Relaxed crystal structures

Mg3CdS4 (P-43m), relaxed in r2SCAN+rVV10:
{"group": "P-43m", "cell": {"a": 5.696}, "sites": [["Mg", "3c", 0, 0.5, 0.5], ["Cd", "1a", 0, 0, 0], ["S", "4e", 0.2567, 0.2567, 0.2567]]}
